Relaxed structures: amorphous SiO2/HfO2 with an oxide layer of 50% Po and 50% Y

Each slab has the added oxide between SiO2 below and HfO2 above. Learned potentials melted, quenched and relaxed it. DFT then relaxed only its middle, for up to 12 steps.

A slab (Hf24O110Po4Si24Y4), relaxed in r2SCAN:
166
Lattice="10.5 0 0 0 10.5 0 0 0 30" pbc="T T F"
O 7.79 6.24 5.481
O 4.939 6.402 5.532
O 10.41 6.859 5.471
O 6.233 4.165 5.706
O 9.533 4.225 5.811
O 0.733 9.463 5.842
O 2.525 7.428 5.856
O 2.498 0.951 6.021
Si 6.339 5.727 6.036
O 10.414 1.648 6.127
O 7.831 2.153 6.103
Si 9.263 5.832 6.063
Si 0.988 7.881 6.191
O 5.089 1.95 6.265
Si 1.001 0.464 6.469
Si 9.294 2.764 6.537
Si 6.422 2.822 6.573
Si 3.802 6.824 6.648
Si 3.625 1.691 6.932
O 2.949 3.075 7.419
O 6.349 5.993 7.643
O 4.55 7.909 7.613
O 3.467 5.588 7.681
O 9.305 6.053 7.688
O 0.857 7.606 7.794
O 1.061 4.887 8.03
O 0.977 0.293 8.075
O 7.126 8.416 8.117
O 3.947 0.714 8.166
O 9.174 3.035 8.16
O 6.599 3.22 8.16
Si 2.572 4.368 8.293
Si 5.906 7.375 8.348
Si 0.24 6.236 8.423
O 9.079 9.995 8.806
O 6.504 0.295 8.911
Si 7.905 3.385 9.137
Si 7.565 9.588 9.136
Si 0.102 10.244 9.319
Si 4.964 0.545 9.4
O 2.673 4.02 9.851
O 5.68 7.163 9.93
O 0.06 6.302 9.997
O 7.775 4.762 10.053
O 0.796 9.035 10.141
O 4.491 9.678 10.119
O 10.473 0.874 10.417
O 8.274 2.356 10.373
O 4.845 1.782 10.457
O 7.439 9.031 10.669
O 0.313 3.203 11.067
Si 9.675 2.034 11.153
Si 1.847 3.722 11.226
Si 6.427 7.852 11.194
Si 7.861 5.208 11.641
Si 0.245 6.043 11.573
Si 1.22 8.807 11.713
Si 4.101 9.384 11.664
O 2.801 8.448 11.758
O 1.575 5.179 11.901
O 7.298 6.712 11.891
Si 4.211 1.876 11.976
O 2.815 2.723 12.03
O 9.415 5.314 12.141
O 5.351 8.492 12.234
O 3.82 0.33 12.317
O 0.396 7.494 12.26
O 9.252 1.567 12.651
O 7.077 4.27 12.665
O 0.869 10.013 12.678
O 5.241 2.539 12.996
Po 9.325 10.136 13.416
Si 6.181 3.58 13.846
O 7.571 10.475 14.567
O 4.674 0.282 14.696
O 5.205 4.657 14.657
O 2.086 5.601 14.812
O 10.209 0.253 15.031
O 7.067 2.916 15.007
Po 0.195 5.504 15.234
O 2.786 8.554 15.222
Y 4.035 6.764 15.292
O 10.423 3.514 15.406
Po 2.895 10.487 15.561
O 5.738 8.075 15.702
Hf 6.078 9.958 15.845
Y 8.771 1.692 15.904
O 3.259 2.751 16.375
Po 4.963 3.703 16.725
O 7.285 0.546 17.143
O 4.024 5.474 17.081
O 0.526 5.458 17.187
O 4.113 10.398 17.164
Y 1.293 3.199 17.274
O 10.254 1.624 17.597
O 2.166 1.744 18.874
O 5.465 1.689 18.936
O 5.468 4.312 18.877
O 9.189 7.116 18.91
O 2.051 4.375 19.019
O 9.198 4.425 18.965
O 2.093 6.946 19.007
O 5.474 6.933 19.022
O 2.004 9.726 18.976
O 5.582 9.642 19.064
O 9.077 10.005 19.085
Hf 3.824 0.442 19.248
Hf 7.16 0.391 19.18
Hf 0.404 0.491 19.203
Y 7.373 5.854 19.229
Hf 3.795 5.837 19.316
Hf 0.306 5.894 19.286
O 7.551 2.052 20.273
O 0.216 2.05 20.49
Hf 5.582 3.075 20.491
Hf 2.061 8.377 20.542
Hf 9.087 8.471 20.515
Hf 2.121 3.088 20.566
Hf 9.099 3.318 20.596
Hf 5.571 8.304 20.575
O 3.824 1.969 20.775
O 3.788 7.234 20.848
O 0.315 7.301 20.804
O 7.375 7.33 20.783
O 3.851 4.508 20.938
O 3.793 9.777 20.95
O 7.287 4.482 20.991
O 0.348 4.59 21
O 0.35 9.826 20.993
O 7.3 9.827 20.996
O 2.075 3.401 22.657
O 5.573 3.399 22.657
O 9.074 3.4 22.659
O 2.072 8.65 22.659
O 5.575 8.65 22.661
O 9.074 8.65 22.661
O 2.075 0.675 22.853
O 5.577 0.674 22.853
O 9.074 0.674 22.858
O 2.078 5.925 22.851
O 5.574 5.925 22.854
O 9.075 5.923 22.857
Hf 0.326 4.811 23.142
Hf 3.825 4.811 23.142
Hf 7.324 4.811 23.142
Hf 0.325 10.06 23.145
Hf 3.825 10.062 23.142
Hf 7.325 10.061 23.147
Hf 2.076 2.147 24.241
Hf 5.576 2.146 24.241
Hf 9.075 2.146 24.242
Hf 2.077 7.395 24.241
Hf 5.574 7.396 24.243
Hf 9.076 7.396 24.243
O 0.326 3.437 24.612
O 3.825 3.439 24.614
O 7.321 3.438 24.613
O 0.325 8.686 24.615
O 3.821 8.689 24.613
O 7.324 8.688 24.618
O 0.326 0.998 24.668
O 3.826 0.999 24.667
O 7.324 0.998 24.672
O 0.328 6.246 24.666
O 3.826 6.248 24.67
O 7.323 6.249 24.667

A slab (Hf24O110Po4Si24Y4), relaxed in r2SCAN:
166
Lattice="10.5 0 0 0 10.5 0 0 0 29" pbc="T T F"
O 7.074 5.351 5.119
O 8.519 3.264 5.19
O 4.987 6.878 5.279
O 9.658 9.838 5.311
O 0.181 1.954 5.459
O 0.359 4.674 5.471
O 2.232 6.563 5.549
O 10.15 7.222 5.482
O 5.812 2.971 5.558
O 3.707 4.437 5.594
O 7.643 7.976 5.56
Si 7.146 3.866 5.788
Si 6.57 6.749 5.77
Si 9.993 3.36 5.882
Si 3.713 6.039 5.942
Si 9.18 8.419 5.987
Si 0.029 0.477 6.11
Si 0.732 6.16 6.051
O 3.584 1.677 6.202
Si 4.358 3.107 6.291
O 1.559 10.446 6.319
Si 2.772 0.63 7.161
O 7.267 3.893 7.412
O 6.54 6.491 7.358
O 9.819 3.483 7.493
O 3.912 6.239 7.546
O 9.779 0.637 7.555
O 9.44 8.628 7.606
O 0.684 6.24 7.681
O 3.672 9.899 7.763
O 4.418 3.445 7.862
O 2.139 1.494 8.389
Si 8.556 4.02 8.367
Si 5.299 6.483 8.37
Si 9.726 9.904 8.631
O 8.817 5.601 8.69
Si 10.359 5.93 9.041
O 5.201 7.994 8.993
Si 4.369 9.388 9.162
Si 4.723 3.839 9.395
O 5.476 5.289 9.445
O 0.664 9.992 9.387
O 8.42 10.17 9.48
O 5.435 0.061 9.647
Si 1.302 0.965 9.711
O 8.483 3.331 9.826
O 0.169 2.058 9.857
O 0.004 7.288 9.93
O 0.25 4.655 10.028
O 5.63 2.688 10.084
O 3.406 4.003 10.342
O 3.356 9.197 10.392
Si 9.96 3.293 10.574
Si 5.722 1.225 10.736
O 2.297 6.389 10.829
O 1.996 0.932 11.204
Si 0.955 7.232 11.23
Po 7.67 9.27 11.173
O 7.148 0.92 11.467
Si 2.962 5.051 11.479
O 9.468 9.329 11.853
O 4.659 1.071 12.005
O 1.319 8.565 12.035
O 9.819 2.982 12.137
Po 2.779 9.904 12.28
O 4.182 5.58 12.413
O 0.156 6.366 12.353
O 1.88 4.39 12.554
Y 7.91 2.504 13.175
O 7.285 9.236 13.194
Si 1.053 5.537 13.414
O 5.638 3.023 13.467
O 7.864 4.677 13.456
O 4.506 8.036 13.471
Si 4.84 1.658 13.561
Si 3.899 6.545 13.703
O 2.24 6.519 13.974
O 1.185 10.42 13.97
Y 9.594 9.284 14.075
Po 0.797 1.937 14.159
O 3.405 1.49 14.315
O 8.898 7.156 14.342
O 9.378 1.131 14.374
O 10.426 4.947 14.424
Si 8.837 5.532 14.39
O 5.69 0.61 14.499
Hf 6.027 9.03 14.73
O 4.525 5.933 15.052
O 7.56 2.582 15.42
Y 6.175 4.32 15.374
O 7.876 9.555 15.711
O 8.083 5.421 15.838
O 4.319 9.299 15.876
O 1.072 2.525 15.956
O 6.34 7.56 16.051
Hf 4.144 0.818 16.233
O 10.231 8.428 16.235
O 4.639 2.872 16.411
Hf 7.95 1 16.483
Hf 8.426 7.372 16.497
Hf 4.297 7.302 16.765
O 5.984 0.571 17.246
O 9.785 0.254 17.436
O 2.503 8.145 17.401
O 2.532 0.42 17.466
O 5.818 5.296 17.524
O 3.127 5.667 17.464
O 9.833 5.976 17.493
Hf 0.886 9.249 17.614
Po 0.572 3.886 17.849
Hf 4.274 4.016 18.057
O 8.024 1.964 18.296
O 2.446 3.112 18.408
O 7.857 7.483 18.491
O 4.818 7.648 18.651
O 0.446 7.989 19.122
O 5.265 2.723 19.187
Y 2.535 6.813 19.234
Hf 9.446 0.942 19.27
Hf 6.072 0.985 19.27
Hf 2.424 1.273 19.3
O 0.306 2.444 19.293
Hf 6.19 6.284 19.251
Hf 9.508 6.547 19.34
O 4.21 0.213 19.73
O 0.777 5.248 19.66
O 0.908 10.481 19.671
O 4.391 5.25 19.819
O 7.901 5.27 19.852
O 7.778 10.395 19.868
O 6.077 6.387 21.448
O 9.578 6.388 21.448
O 2.573 1.14 21.451
O 6.078 1.137 21.45
O 9.575 1.14 21.454
O 2.572 6.391 21.452
O 2.576 3.861 21.647
O 6.076 3.859 21.641
O 9.577 3.86 21.649
O 2.575 9.112 21.649
O 6.077 9.109 21.644
O 9.575 9.111 21.644
Hf 0.826 4.976 21.936
Hf 4.326 4.975 21.932
Hf 7.827 4.974 21.93
Hf 0.824 10.226 21.936
Hf 4.327 10.224 21.933
Hf 7.826 10.226 21.934
Hf 2.576 2.388 23.036
Hf 6.076 2.389 23.033
Hf 9.575 2.389 23.04
Hf 2.575 7.639 23.037
Hf 6.076 7.637 23.033
Hf 9.575 7.638 23.034
O 0.826 1.094 23.411
O 4.325 1.092 23.405
O 7.826 1.094 23.41
O 0.824 6.343 23.41
O 4.328 6.341 23.406
O 7.827 6.343 23.403
O 0.826 3.537 23.463
O 4.327 3.534 23.459
O 7.822 3.537 23.461
O 0.823 8.786 23.462
O 4.327 8.783 23.46
O 7.825 8.785 23.461

A slab (Hf24O110Po4Si24Y4), relaxed in r2SCAN:
166
Lattice="10.5 0 0 0 10.5 0 0 0 29" pbc="T T F"
O 1.726 0.815 5.11
O 8.563 4.352 5.163
O 8.873 7.211 5.243
O 9.904 9.843 5.231
O 4.494 1.259 5.309
O 7.326 1.817 5.434
O 9.898 2.016 5.468
O 2.766 3.223 5.491
O 5.592 3.574 5.715
Si 0.227 0.651 5.772
Si 2.967 1.622 5.802
Si 8.563 2.838 5.849
Si 8.208 5.837 5.819
O 6.58 5.995 5.772
Si 5.797 2.002 5.977
O 1.761 5.754 5.996
Si 9.53 8.482 6.059
Si 2.728 4.519 6.445
Si 5.654 4.928 6.58
O 0.451 7.987 6.613
O 4.114 5.325 6.706
Si 1.43 6.865 7.147
O 8.553 8.902 7.272
O 0.432 0.506 7.388
O 2.876 1.287 7.396
O 8.64 5.703 7.39
O 5.712 1.647 7.547
O 8.455 3.114 7.463
O 2.737 7.598 7.777
O 2.188 3.916 7.86
O 6.353 4.644 8.027
O 4.367 9.663 7.959
Si 7.969 4.474 8.237
Si 1.719 0.686 8.371
O 0.811 6.047 8.399
Si 5.352 0.35 8.463
O 6.681 10.021 8.69
Si 3.277 8.761 8.758
Si 8.082 9.222 8.769
O 2.048 9.764 9.041
Si 1.573 4.793 9.073
O 1.39 1.623 9.621
O 7.784 7.807 9.55
O 0.347 3.993 9.717
O 9.037 10.063 9.746
O 8.19 4.44 9.83
O 4.872 0.942 9.898
O 2.668 5.23 10.13
O 3.841 8.302 10.226
O 9.329 2.06 10.293
Si 0.355 2.572 10.42
O 5.949 3.27 10.592
Si 8.739 0.691 10.867
Si 5.718 1.735 11.027
Si 7.08 4.38 11.027
O 6.506 5.926 10.996
Si 7.249 7.362 11.001
O 7.159 0.966 11.265
O 6.153 8.4 11.6
Si 4.519 8.322 11.732
O 0.825 2.623 11.947
Y 2.136 6.091 11.923
O 8.453 7.432 12.125
O 9.505 0.33 12.23
O 0.006 5.569 12.184
O 0.691 8.061 12.245
O 4.85 1.695 12.408
O 4.011 7.051 12.546
O 7.379 4.072 12.582
Si 9.993 6.988 12.598
O 4.19 9.657 12.608
O 2.497 4.392 13.341
Si 4.186 0.563 13.399
O 2.564 0.847 13.613
Y 0.523 9.691 13.726
Hf 1.511 2.522 13.759
Po 5.528 4.805 13.809
Po 8.445 1.314 14.023
O 9.798 7.257 14.211
O 8.742 9.897 14.408
O 10.393 1.585 14.527
O 6.62 6.188 14.61
Y 7.77 7.944 14.586
O 4.976 0.655 14.8
Si 2.529 4.783 14.957
O 5.97 3.311 15.06
O 4.003 5.299 15.345
O 1.353 5.809 15.31
O 2.169 3.298 15.522
O 1.227 8.814 15.508
O 7.701 1.304 15.979
Hf 0.273 7.257 16.155
Hf 5.781 1.825 16.337
O 8.78 7.877 16.409
O 4.935 0.316 17.637
Po 3.466 8.352 17.59
O 4.529 2.85 17.766
O 1.787 7.139 17.789
O 9.954 6.245 17.947
O 7.094 2.986 17.978
O 9.75 3.149 18.037
O 4.481 6.486 18.025
O 9.945 9.752 18.02
Y 8.665 1.153 18.124
Po 3.286 4.648 18.138
O 7.299 9.827 18.125
O 2.28 10.002 18.186
O 2.034 2.825 18.299
O 7.32 6.428 18.253
Hf 8.511 8.247 18.399
Hf 3.285 1.247 18.582
Hf 8.602 4.721 18.554
O 4.609 8.539 19.313
Hf 0.524 2.938 19.646
Hf 5.936 2.933 19.631
Hf 5.859 6.525 19.582
Hf 0.684 9.885 19.627
Hf 5.955 10.1 19.583
O 4.681 4.622 19.664
Hf 0.676 6.582 19.655
O 10.067 1.183 19.788
O 2.006 4.898 19.883
O 9.863 8.126 19.917
O 4.68 1.293 19.999
O 7.237 1.254 20.034
O 9.921 4.754 20.031
O 7.176 4.668 20.091
O 7.058 8.229 20.096
O 1.997 1.133 20.155
O 1.908 8.19 20.153
O 0.807 2.971 21.751
O 6.057 2.971 21.757
O 0.805 6.473 21.753
O 6.055 6.474 21.758
O 0.805 9.971 21.752
O 6.054 9.972 21.758
O 3.336 2.972 21.951
O 8.584 2.973 21.954
O 3.334 6.472 21.951
O 8.582 6.475 21.955
O 3.333 9.973 21.952
O 8.582 9.973 21.955
Hf 2.222 1.223 22.235
Hf 7.471 1.223 22.243
Hf 2.223 4.721 22.236
Hf 7.473 4.723 22.241
Hf 2.221 8.222 22.236
Hf 7.469 8.224 22.244
Hf 4.808 2.971 23.341
Hf 10.06 2.972 23.339
Hf 4.806 6.471 23.342
Hf 10.058 6.473 23.339
Hf 4.805 9.972 23.342
Hf 10.058 9.972 23.339
O 0.853 1.223 23.707
O 6.102 1.222 23.714
O 0.854 4.72 23.707
O 6.102 4.722 23.712
O 0.853 8.223 23.71
O 6.101 8.222 23.717
O 3.66 1.223 23.765
O 8.913 1.223 23.768
O 3.662 4.722 23.765
O 8.914 4.725 23.767
O 3.66 8.222 23.764
O 8.913 8.224 23.768

A slab (Hf24O110Po4Si24Y4), relaxed in r2SCAN:
166
Lattice="10.5 0 0 0 10.5 0 0 0 29" pbc="T T F"
O 9.453 1.031 5.098
O 2.692 1.472 5.11
O 0.976 9.902 5.09
O 3.265 4.152 5.332
O 9.105 8.671 5.296
O 3.424 9.337 5.283
O 4.354 6.725 5.356
O 8.498 3.562 5.479
Si 9.963 10.041 5.609
O 0.69 3.065 5.728
Si 2.359 10.477 5.705
O 5.934 4.643 5.768
O 8.193 6.123 5.823
Si 9.647 2.476 5.893
Si 2.338 2.895 5.86
Si 4.397 5.188 5.971
Si 4.208 8.184 6.103
Si 7.524 4.675 6.207
Si 8.807 7.499 6.429
O 5.645 8.907 6.381
O 9.979 10.101 7.231
O 2.252 0.192 7.337
O 10.143 7.243 7.293
O 2.799 2.696 7.417
O 9.347 2.107 7.456
O 3.961 5.355 7.539
O 3.351 7.867 7.456
O 7.769 8.031 7.536
O 7.481 0.161 7.583
Si 6.704 9.219 7.566
O 7.533 4.379 7.794
Si 9.003 0.622 8.013
Si 2.952 1.328 8.281
Si 3.072 6.487 8.291
O 1.5 6.109 8.425
O 4.458 0.77 8.545
Si 0.041 6.73 8.749
O 5.919 9.12 8.967
Si 7.016 4.082 9.334
O 9.781 5.433 9.253
O 9.305 0.481 9.545
O 2.067 1.467 9.594
O 5.666 4.907 9.648
O 6.626 2.547 9.67
Si 5.056 10.261 9.705
O 3.708 6.656 9.768
O 10.315 7.846 9.937
O 0.304 3.309 10.328
O 8.124 4.273 10.539
Si 9.735 4.538 10.608
O 3.948 9.471 10.582
Si 4.647 5.65 10.675
O 5.977 0.471 10.818
Si 1.298 2.145 10.82
Si 9.375 0.607 11.129
Si 6.693 1.885 11.177
Si 9.573 8.087 11.391
O 8.042 7.515 11.483
O 0.37 1.045 11.57
O 8.246 1.611 11.597
O 3.582 4.942 11.622
O 5.684 6.428 11.647
O 9.263 9.642 11.754
O 2.483 2.432 11.887
O 10.226 5.204 11.974
Si 4.126 9.136 12.171
Y 1.953 6.213 12.338
Si 6.668 7.441 12.384
O 6.052 2.53 12.494
O 0.077 7.633 12.558
O 5.723 8.791 12.599
O 3.125 8.014 12.659
O 3.8 0.131 12.855
Si 2.997 1.551 13.12
O 7.158 6.76 13.789
O 9.31 0.98 14.143
O 1.778 1.199 14.12
O 3.961 2.361 14.134
Po 6.318 4.532 14.147
Y 9.566 6.215 14.113
Po 0.17 10.076 14.189
O 1.329 5.637 14.297
Po 5.565 1.027 14.59
O 8.285 4.388 14.675
O 9.318 8.519 14.771
O 6.426 2.678 15.379
O 7.239 0.067 15.798
Y 8.839 2.314 15.76
O 0.474 3.06 15.85
O 5.356 5.029 15.82
O 0.634 0.095 16.098
Hf 2.276 1.804 16.078
Hf 1.335 4.804 16.081
Po 7.724 8.665 16.128
O 4.3 0.769 16.209
O 10.122 6.153 16.343
O 2.982 3.628 16.374
Hf 5.315 3.7 17.535
O 9.188 8.867 17.573
O 9.197 1.523 17.736
O 1.584 1.432 17.913
O 1.613 5.756 17.857
O 6.552 1.969 17.956
O 6.719 5.168 17.973
O 6.601 8.904 17.986
O 4.057 8.987 18.04
Hf 0.077 7.126 18.122
O 1.194 8.787 18.11
Hf 0.016 0.072 18.209
Hf 5.127 0.262 18.4
Y 5.201 7 18.37
O 4.132 2.174 18.485
O 4.173 4.952 18.571
O 8.957 6.939 19.291
Hf 7.937 1.908 19.444
O 9.018 3.626 19.399
Hf 2.546 1.785 19.64
Hf 7.81 5.128 19.637
Hf 2.539 5.44 19.632
Hf 7.87 8.808 19.598
Hf 2.669 8.875 19.555
O 9.049 10.456 19.696
O 3.773 0.111 19.894
O 3.679 7.145 19.859
O 1.219 0.118 20.014
O 6.49 0.069 19.964
O 1.693 3.6 20.021
O 1.137 7.018 20.02
O 6.53 3.542 20.104
O 6.539 7.126 20.072
O 2.434 1.833 21.709
O 7.685 1.832 21.711
O 2.434 5.327 21.707
O 7.684 5.329 21.712
O 2.433 8.832 21.705
O 7.682 8.83 21.71
O 5.156 1.828 21.899
O 10.407 1.836 21.905
O 5.156 5.325 21.904
O 10.405 5.331 21.903
O 5.155 8.826 21.901
O 10.405 8.832 21.905
Hf 1.021 0.083 22.191
Hf 6.272 0.078 22.192
Hf 1.024 3.583 22.193
Hf 6.274 3.577 22.192
Hf 1.019 7.081 22.189
Hf 6.27 7.077 22.193
Hf 3.688 1.827 23.293
Hf 8.937 1.832 23.296
Hf 3.685 5.324 23.293
Hf 8.937 5.329 23.296
Hf 3.683 8.826 23.29
Hf 8.933 8.83 23.295
O 2.39 0.078 23.664
O 4.832 0.077 23.714
O 7.64 0.081 23.667
O 10.082 0.082 23.717
O 2.393 3.581 23.669
O 4.835 3.573 23.718
O 7.642 3.58 23.669
O 10.085 3.583 23.722
O 2.389 7.082 23.66
O 4.83 7.075 23.716
O 7.639 7.083 23.667
O 10.081 7.079 23.718

A slab (Hf24O110Po4Si24Y4), relaxed in r2SCAN:
166
Lattice="10.5 0 0 0 10.5 0 0 0 30" pbc="T T F"
O 9.097 1.572 5.491
O 8.231 4.339 5.579
O 7.171 6.848 5.581
O 8.261 9.441 5.636
O 0.413 10.182 5.88
Si 9.341 0.075 6.142
O 3.192 10.084 6.232
Si 8.939 3.014 6.283
O 5.529 4.785 6.251
Si 7.1 5.345 6.261
Si 7.196 8.347 6.269
O 5.653 8.899 6.286
O 5.599 0.946 6.465
O 2.897 3.779 6.704
O 10.487 3.394 6.793
Si 4.717 10.113 6.852
Si 1.708 10.411 6.864
O 1.726 1.472 7.302
O 7.702 2.66 7.306
Si 4.393 4.19 7.31
Si 1.526 3.075 7.368
Si 6.295 1.896 7.603
O 9.164 0.213 7.76
O 7.541 5.536 7.821
O 7.702 8.119 7.798
O 5.116 2.912 8.005
O 1.435 9.415 8.12
O 4.138 5.215 8.542
O 4.487 10.1 8.461
O 6.744 0.899 8.795
Si 7.386 6.855 8.765
O 1.603 3.578 8.901
Si 8.28 0.438 9.08
O 5.848 6.997 9.264
O 9.03 1.722 9.728
Si 1.518 9.377 9.732
Si 4.87 5.839 9.824
O 8.408 6.666 9.997
Si 4.348 9.884 10.065
O 3.032 8.933 10.167
O 1.364 0.457 10.293
O 8.246 9.892 10.31
Si 1.291 3.751 10.461
O 0.395 8.601 10.518
O 5.685 4.652 10.581
O 5.749 9.293 10.606
O 3.879 6.569 10.822
O 1.512 5.292 10.865
O 3.905 0.704 10.951
O 10.274 3.515 10.964
Si 9.117 2.424 11.162
O 2.294 2.757 11.295
Si 2.38 1.119 11.409
O 7.7 3.162 11.548
Si 7.108 9.495 11.455
Si 8.474 6.723 11.622
Si 6.584 4.339 11.886
O 7.983 8.216 12.05
O 9.947 6.409 12.23
Y 10.293 9.853 12.197
O 7.437 5.663 12.251
Si 1.006 5.958 12.262
Si 3.569 7.136 12.299
O 9.346 1.408 12.388
O 1.958 7.249 12.512
O 4.31 8.503 12.667
O 6.893 10.472 12.688
O 1.76 0.612 12.814
O 5.794 3.661 13.109
O 4.159 5.948 13.265
O 1.371 4.856 13.433
Y 7.338 1.997 13.712
Po 3.419 4.186 13.815
O 10.366 9.27 14.204
O 6.434 7.66 14.446
Po 5.13 9.182 14.45
O 5.848 1.337 14.97
Y 1.273 0.714 15.149
O 8.609 3.162 15.055
O 3.482 8.181 15.259
O 3.347 0.927 15.381
O 8.805 6.444 15.446
O 3.336 4.8 15.643
Po 10.049 4.335 15.742
Si 7.396 7.263 15.762
Hf 10.068 8.247 15.939
Si 4.767 1.103 16.141
O 8.112 8.7 16.143
O 0.682 2.655 16.294
O 1.089 6.679 16.371
O 0.762 9.731 16.532
O 6.355 6.509 16.718
Po 3.188 6.777 16.669
O 5.225 10.112 16.723
O 4.8 2.189 17.298
O 9.966 4.588 17.856
O 9.975 7.959 18.21
O 2.075 1.221 18.424
O 9.901 1.181 18.411
O 2.164 7.858 18.397
O 4.739 7.954 18.372
O 6.99 1.098 18.545
O 7.263 4.54 18.488
O 1.95 4.646 18.477
O 4.728 4.715 18.466
Hf 0.707 2.765 18.565
O 7.259 8.091 18.613
Hf 6.062 9.704 18.591
Hf 5.949 2.981 18.722
Hf 0.692 6.311 18.693
Y 0.711 9.886 18.674
Hf 6.018 6.314 18.763
O 4.486 10.049 19.778
Hf 8.537 1.089 19.939
Hf 3.218 1.135 20.049
Hf 3.333 4.623 19.979
Hf 8.555 4.554 20.024
Hf 3.42 8.097 20.002
Hf 8.652 8.09 20.008
O 4.48 2.745 20.076
O 9.775 2.978 20.055
O 9.75 6.234 20.088
O 9.648 9.82 20.201
O 4.482 6.37 20.299
O 1.931 2.863 20.415
O 1.929 6.375 20.42
O 7.173 9.844 20.44
O 7.223 2.855 20.461
O 7.228 6.304 20.462
O 2.062 9.812 20.467
O 3.106 1.091 22.108
O 8.358 1.098 22.114
O 3.108 4.594 22.109
O 8.358 4.588 22.114
O 3.108 8.092 22.113
O 8.357 8.093 22.113
O 0.579 1.092 22.303
O 5.83 1.094 22.303
O 0.581 4.594 22.305
O 5.83 4.592 22.307
O 0.579 8.093 22.307
O 5.831 8.092 22.308
Hf 1.695 2.843 22.589
Hf 6.948 2.843 22.599
Hf 1.696 6.344 22.595
Hf 6.945 6.342 22.597
Hf 1.695 9.843 22.593
Hf 6.945 9.844 22.595
Hf 4.359 1.091 23.693
Hf 9.611 1.092 23.698
Hf 4.358 4.59 23.695
Hf 9.611 4.591 23.698
Hf 4.36 8.091 23.697
Hf 9.61 8.092 23.697
O 0.259 2.841 24.118
O 3.065 2.843 24.063
O 5.506 2.84 24.122
O 8.316 2.846 24.077
O 0.257 6.342 24.121
O 3.065 6.343 24.07
O 5.506 6.341 24.121
O 8.316 6.344 24.07
O 0.257 9.843 24.121
O 3.065 9.847 24.068
O 5.506 9.842 24.119
O 8.315 9.846 24.068
